Relaxed structures: P63/mmc Tl(0001) on P42/mnm RuO2(100)

5 cells of Tl(0001) on 4 of RuO2(100), with [1-100] along [001]; the film is strained by +2.6% and +2.2% in the plane and −2.4% along its normal. The learned potential PET-MAD placed the film on the substrate, for up to three pairs of terminations. DFT then relaxed up to 6 Å on each side of the interface, with the rest of the substrate held and the rest of the film rigid, and the same atoms of each slab alone.

The interface (O48Ru24Tl25), relaxed in r2SCAN+rVV10:
97
Lattice="-6.2205 0 0 -3.1103 -8.9371 0 0 0 40.32" pbc="T T F"
O -6.221 -7.348 7.289
O -3.111 -7.348 7.289
O -6.221 -2.88 7.289
O -3.111 -2.88 7.289
Ru -7.776 -6.78 8.217
Ru -4.666 -6.78 8.217
Ru -4.666 -2.312 8.217
Ru -1.556 -2.312 8.217
O -6.219 -5.805 9.062
O -3.109 -5.805 9.062
O -6.219 -1.336 9.062
O -3.109 -1.336 9.062
O -7.775 -8.066 9.589
O -4.665 -8.066 9.589
O -4.665 -3.597 9.589
O -1.555 -3.597 9.589
Ru -6.22 -8.931 10.458
Ru -3.11 -8.931 10.458
Ru -6.22 -4.462 10.458
Ru -3.11 -4.462 10.458
O -7.775 -5.333 11.326
O -4.665 -5.333 11.326
O -4.665 -0.864 11.326
O -1.554 -0.864 11.326
O -6.22 -7.568 11.837
O -3.11 -7.568 11.837
O -6.22 -3.099 11.837
O -3.11 -3.099 11.837
Ru -7.776 -6.703 12.701
Ru -4.665 -6.703 12.701
Ru -4.665 -2.234 12.701
Ru -1.555 -2.234 12.701
O -6.22 -5.834 13.57
O -3.11 -5.834 13.57
O -6.22 -1.365 13.57
O -3.11 -1.365 13.57
O -7.776 -8.068 14.066
O -4.665 -8.068 14.066
O -4.665 -3.599 14.066
O -1.555 -3.599 14.066
Ru -6.22 -4.464 14.927
Ru -3.11 -4.465 14.926
Ru -6.22 -0.006 14.932
Ru -3.11 -0.007 14.929
O -7.781 -5.325 15.79
O -4.659 -5.325 15.789
O -4.667 -0.869 15.806
O -1.554 -0.869 15.806
O -6.22 -7.556 16.277
O -3.107 -7.569 16.291
O -6.22 -3.106 16.317
O -3.11 -3.104 16.307
Ru -7.779 -6.683 17.158
Ru -4.657 -6.682 17.157
Ru -4.672 -2.228 17.191
Ru -1.548 -2.228 17.191
O -6.218 -5.824 17.971
O -3.11 -1.384 18.039
O -3.108 -5.845 18.063
O -6.221 -1.371 18.076
O -7.76 -8.049 18.523
O -4.67 -8.045 18.522
O -4.657 -3.575 18.585
O -1.569 -3.576 18.588
Ru -6.222 -4.548 19.342
Ru -3.104 -0.032 19.316
Ru -3.106 -8.871 19.401
Ru -3.114 -4.473 19.425
O -4.731 -5.25 20.409
O -7.718 -5.24 20.396
O -4.621 -0.595 20.481
O -1.595 -0.582 20.491
Tl -6.236 -2.311 21.207
Tl -3.124 -6.94 21.45
Tl -3.147 -3.519 22.202
Tl -6.229 -5.715 22.446
Tl -3.122 -0.159 22.459
Tl -3.765 -5.639 24.762
Tl -0.678 -0.218 24.796
Tl -7.027 -3.695 24.903
Tl -4.001 -2.096 24.996
Tl -7.022 -7.409 25.149
Tl -2.834 -7.303 27.628
Tl -5.944 -5.516 27.628
Tl -2.834 -3.728 27.628
Tl -5.944 -1.941 27.628
Tl -2.834 -0.153 27.628
Tl -6.986 -7.306 30.298
Tl -3.876 -5.518 30.298
Tl -6.986 -3.731 30.298
Tl -3.876 -1.943 30.298
Tl -0.766 -0.156 30.298
Tl -2.833 -7.305 33.044
Tl -5.943 -5.518 33.044
Tl -2.833 -3.731 33.044
Tl -5.943 -1.943 33.044
Tl -2.833 -0.156 33.044

The strained slab of P63/mmc Tl(0001) alone (Tl25), relaxed in r2SCAN+rVV10:
25
Lattice="-6.2205 0 0 -3.1103 -8.9371 0 0 0 24" pbc="T T F"
Tl -2.906 -7.346 6.745
Tl -6.017 -5.559 6.741
Tl -2.905 -3.772 6.745
Tl -6.012 -1.984 6.749
Tl -2.903 -0.197 6.75
Tl -7.113 -7.347 9.412
Tl -4.004 -5.561 9.41
Tl -7.112 -3.775 9.411
Tl -3.998 -1.987 9.415
Tl -0.889 -0.199 9.414
Tl -2.874 -7.338 12.007
Tl -5.984 -5.55 12.007
Tl -2.874 -3.763 12.007
Tl -5.984 -1.975 12.007
Tl -2.874 -0.188 12.007
Tl -7.026 -7.34 14.676
Tl -3.916 -5.553 14.676
Tl -7.026 -3.765 14.676
Tl -3.916 -1.978 14.676
Tl -0.806 -0.191 14.676
Tl -2.873 -7.34 17.422
Tl -5.983 -5.553 17.422
Tl -2.873 -3.765 17.422
Tl -5.983 -1.978 17.422
Tl -2.873 -0.191 17.422
